Relaxed surfaces of Cu37In3Si6Ga6 (R3m)

Miller indices refer to the conventional cell with roughly a = 12.3 Å, c = 15.0 Å. A slab's termination, or an adsorbate's site, needn't be the most stable one. Unless it was free, the lattice is the bulk crystal's, which may come from another functional.

A (11-20) slab (74 Cu, 12 Ga, 6 In and 12 Si atoms), relaxed in r2SCAN with the first 36 atoms held:
104
Lattice="8.6727 0 0 -0.0023 12.2643 0 0 0 25.1713" pbc="T T F"
Cu 3.543 0.151 10.791
In 7.643 6.253 11.094
Cu 2.753 8.401 11.146
Ga 7.155 10.343 11.176
Si 7.169 2.176 11.35
Cu 2.959 4.161 11.431
Cu 8.631 0.151 11.618
Ga 1.806 1.862 11.646
Cu 5.926 8.195 11.642
Cu 0.181 8.513 11.643
Cu 4.372 10.206 11.63
Si 1.745 10.665 11.583
Cu 5.97 0.159 11.671
Cu 4.423 2.279 11.675
Cu 5.889 4.334 11.657
Cu 1.626 6.222 11.731
Cu 0.068 3.985 11.765
Ga 4.148 6.338 11.868
Ga 4.149 0.206 13.303
Cu 1.628 0.09 13.44
Cu 0.067 10.117 13.407
Cu 5.927 2.063 13.529
Cu 0.182 2.381 13.529
Cu 4.373 4.074 13.541
Cu 5.969 6.291 13.5
Ga 1.805 7.994 13.525
Cu 4.422 8.411 13.496
Cu 5.888 10.467 13.515
Si 1.746 4.533 13.589
Cu 8.629 6.284 13.554
Cu 2.958 10.293 13.74
Si 7.168 8.308 13.821
Cu 2.754 2.269 14.026
Ga 7.156 4.211 13.995
In 7.644 0.121 14.077
Cu 3.542 6.283 14.38
Ga 4.067 6.368 7.001
Ga 1.93 1.941 7.289
Cu 0.076 3.694 7.331
Cu 8.641 0.432 7.385
Cu 5.747 4.467 7.426
Cu 1.608 6.309 7.414
In 7.694 6.309 7.375
Cu 5.927 0.16 7.504
Cu 4.525 2.302 7.49
Cu 5.704 8.11 7.47
Cu 0.347 8.721 7.492
Cu 4.466 10.243 7.468
Si 1.65 10.78 7.549
Si 6.945 2.246 7.592
Cu 3.008 4.22 7.594
Ga 7.138 10.333 7.64
Cu 2.821 8.418 7.874
Cu 3.498 0.144 8.131
Cu 5.675 6.245 9.377
Cu 7.521 0.002 9.497
Cu 1.407 0.089 9.503
Cu 2.951 2.306 9.546
Cu 7.028 3.862 9.524
Si 4.545 4.097 9.499
In 1.167 4.677 9.453
Cu 0.98 7.519 9.521
Cu 7.184 8.42 9.46
Si 4.638 8.554 9.544
Cu 2.943 10.316 9.526
Cu 5.354 11.103 9.547
Cu 5.532 1.577 9.59
Cu 0.174 2.181 9.557
Cu 3.224 6.372 9.576
Cu 0.409 10.078 9.617
Cu 3.226 0.24 15.596
Cu 0.981 1.387 15.65
Si 4.639 2.422 15.627
Cu 0.41 3.946 15.555
Cu 2.944 4.184 15.645
Cu 5.355 4.971 15.625
Cu 5.531 7.709 15.581
Cu 0.173 8.313 15.615
Cu 2.95 8.438 15.625
Cu 7.027 9.994 15.647
Cu 7.185 2.288 15.711
Cu 7.52 6.134 15.674
Cu 1.406 6.222 15.668
Si 4.543 10.229 15.673
In 1.165 10.809 15.718
Cu 5.676 0.113 15.794
Cu 3.497 6.276 17.04
Cu 2.822 2.285 17.297
Ga 7.139 4.201 17.531
Si 1.651 4.647 17.622
Si 6.944 8.378 17.579
Cu 3.007 10.352 17.577
Cu 5.705 1.978 17.701
Cu 0.348 2.589 17.679
Cu 4.467 4.111 17.704
Cu 5.926 6.293 17.667
Cu 4.524 8.434 17.681
Cu 5.746 10.599 17.745
Cu 1.609 0.177 17.757
In 7.695 0.177 17.796
Cu 8.64 6.564 17.786
Cu 0.075 9.826 17.84
Ga 1.929 8.073 17.882
Ga 4.068 0.236 18.17

A (01-12) slab (74 Cu, 12 Ga, 6 In and 12 Si atoms), relaxed in r2SCAN with the first 38 atoms held:
104
Lattice="8.6727 0 0 0 12.2659 0 0 0 25.4303" pbc="T T F"
Cu 7.057 0 10.968
Cu 0.453 6.133 11.013
Si 4.578 0 11.124
Cu 0.067 2.245 11.102
Cu 0.067 10.021 11.102
Cu 4.372 4.022 11.191
Cu 4.372 8.244 11.191
Cu 2.958 1.912 11.278
Ga 7.155 4.476 11.328
Cu 2.948 6.133 11.289
Ga 7.155 7.79 11.328
Cu 2.958 10.354 11.278
Cu 5.888 2.138 11.452
Cu 5.888 10.128 11.452
Si 1.745 4.07 11.651
Si 1.745 8.196 11.651
In 1.197 0 11.795
Cu 5.34 6.133 12.128
Cu 5.564 0 13.347
Cu 1.625 2.212 13.339
Cu 1.386 6.133 13.302
Cu 1.625 10.054 13.339
In 7.642 1.575 13.37
Cu 5.968 3.981 13.408
Cu 8.628 4.034 13.401
Cu 3.541 4.861 13.4
Cu 7.47 6.133 13.373
Cu 3.541 7.405 13.4
Cu 8.628 8.231 13.401
Cu 5.968 8.285 13.408
In 7.642 10.691 13.37
Cu 3.183 0 13.508
Ga 4.147 2.349 13.455
Ga 4.147 9.917 13.455
Cu 0.966 0 14.62
Cu 5.46 6.133 14.842
Ga 1.804 4.006 15.112
Ga 1.804 8.26 15.112
In 7.606 4.542 6.829
In 7.606 7.724 6.829
Cu 3.636 1.271 7.25
Ga 4.14 3.879 7.249
Ga 4.14 8.387 7.249
Cu 3.636 10.995 7.25
Cu 1.436 0 7.309
Cu 5.984 2.204 7.329
Cu 1.595 4.036 7.27
Cu 1.595 8.23 7.27
Cu 5.984 10.062 7.329
Cu 7.437 0 7.449
Cu 8.573 2.151 7.413
Cu 8.573 10.115 7.413
Cu 3.1 6.133 7.53
Cu 5.561 6.133 7.462
Cu 0.818 6.133 8.368
Cu 5.385 0 8.645
Ga 1.863 2.122 8.819
Ga 1.863 10.144 8.819
Cu 6.002 4.037 9.159
Cu 6.002 8.229 9.159
Si 7.14 1.828 9.304
Si 7.14 10.438 9.304
Cu 0.265 0 9.389
Cu 2.954 0 9.446
Cu 4.43 2.194 9.392
Cu 0.05 4 9.415
Cu 2.653 4.497 9.439
Cu 7.217 6.133 9.413
Cu 2.653 7.769 9.439
Cu 0.05 8.266 9.415
Cu 4.43 10.072 9.392
Si 4.679 6.133 9.652
Cu 5.977 2.15 15.349
Cu 5.977 10.115 15.349
Cu 2.78 1.579 15.422
Si 7.229 4.307 15.441
Si 7.229 7.959 15.441
Cu 2.78 10.687 15.422
Cu 4.365 3.963 15.534
Cu 0.309 6.133 15.454
Cu 4.365 8.303 15.534
Cu 7.193 0 15.621
Cu 0.156 2.134 15.641
Cu 2.941 6.133 15.582
Cu 0.156 10.132 15.641
Si 4.666 0 15.713
Cu 7.124 6.133 17.055
Cu 0.474 0 17.176
Cu 4.33 2.079 17.292
Cu 0.09 3.929 17.315
Si 4.661 6.133 17.255
Cu 0.09 8.337 17.315
Cu 4.33 10.187 17.292
Cu 2.921 0 17.485
Si 1.792 2.144 17.54
Cu 5.903 4.019 17.464
Cu 2.941 4.264 17.508
Cu 2.941 8.002 17.508
Cu 5.903 8.247 17.464
Si 1.792 10.122 17.54
Ga 7.212 1.877 17.677
Ga 7.212 10.389 17.677
Cu 5.673 0 17.818
In 1.135 6.133 18.189

A (10-11) slab (74 Cu, 12 Ga, 6 In and 12 Si atoms), relaxed in r2SCAN with the first 48 atoms held:
104
Lattice="8.6727 0 0 -0.0012 8.6727 0 0 0 30.6992" pbc="T T F"
Cu 4.372 1.386 11.586
Cu 1.386 4.372 11.586
Cu 7.47 4.422 11.636
Cu 4.421 7.471 11.636
Si 7.167 7.168 11.792
Si 1.745 1.745 11.877
Cu 3.541 3.541 12.554
Cu 5.46 5.461 12.675
Cu 0.067 0.067 12.779
Cu 5.888 0.238 13.102
Cu 8.628 2.958 13.139
Cu 0.237 5.888 13.102
Cu 2.957 8.629 13.139
Cu 5.968 2.925 13.182
Cu 2.924 5.968 13.182
Cu 7.056 7.057 14.271
Cu 1.625 1.625 14.384
Ga 4.147 1.804 14.369
Ga 1.804 4.147 14.369
Si 7.167 4.578 14.382
Si 4.577 7.167 14.382
Cu 4.421 4.421 14.685
In 7.642 1.197 14.856
In 1.196 7.642 14.856
Cu 5.924 2.957 15.843
Cu 2.957 5.925 15.843
Cu 5.564 0.067 15.954
Cu 0.066 5.564 15.954
Cu 3.183 0.18 16.067
Cu 0.18 3.183 16.067
Cu 5.887 5.888 16.125
Cu 2.752 2.752 16.339
Cu 0.966 0.967 16.854
In 7.641 7.642 17.084
Cu 4.37 4.371 17.273
Cu 7.169 1.625 17.512
Cu 1.624 7.17 17.512
Si 4.662 1.744 17.632
Si 1.744 4.662 17.632
Ga 7.154 4.147 17.691
Ga 4.146 7.155 17.691
Cu 2.752 0.452 18.639
Cu 0.451 2.752 18.639
Cu 2.947 2.947 18.835
Cu 8.627 5.924 18.844
Cu 5.967 5.967 18.812
Cu 5.923 8.628 18.844
Cu 0.18 0.18 19.07
Cu 5.41 2.639 7.297
Cu 2.638 5.41 7.297
In 8.169 8.17 7.398
Cu 5.658 0.068 7.655
Cu 3.241 0.396 7.698
Cu 2.872 2.873 7.701
Cu 0.396 3.241 7.698
Cu 0.068 5.658 7.655
Cu 6.319 6.32 7.772
Cu 1.147 1.147 8.461
Cu 4.521 4.521 8.539
Ga 7.009 4.155 8.687
Ga 4.154 7.01 8.687
Cu 7.244 1.669 8.752
Cu 1.668 7.244 8.752
Si 4.665 1.64 9.168
Si 1.64 4.665 9.168
Cu 8.493 6.053 10.121
Cu 6.052 8.494 10.121
Cu 2.743 0.306 10.182
Cu 0.305 2.743 10.182
Cu 2.913 2.914 10.18
Cu 5.931 5.931 10.212
Cu 0.004 0.004 10.32
Cu 5.356 3.523 10.688
Cu 3.522 5.356 10.688
Ga 7.074 1.75 11.331
Ga 1.749 7.074 11.331
Cu 5.367 3.463 19.381
Cu 3.462 5.368 19.381
Ga 7.192 1.74 20.126
Ga 1.739 7.193 20.126
Cu 4.32 1.362 20.305
Cu 1.361 4.321 20.305
Cu 7.502 4.355 20.291
Cu 4.354 7.503 20.291
Si 7.174 7.175 20.498
Si 1.739 1.739 20.632
Cu 5.415 5.416 21.108
Cu 3.581 3.582 21.168
Cu 0.061 0.061 21.566
Cu 5.928 0.278 21.826
Cu 0.277 5.928 21.826
Cu 5.938 2.862 21.902
Cu 2.861 5.938 21.902
Cu 8.539 2.879 21.964
Cu 2.878 8.539 21.964
Si 7.124 4.666 22.782
Si 4.665 7.125 22.782
Cu 7.007 7.007 22.89
Ga 4.026 1.821 22.989
Ga 1.821 4.027 22.989
Cu 1.583 1.584 23.092
Cu 4.608 4.608 23.185
In 7.501 1.187 23.974
In 1.186 7.502 23.974
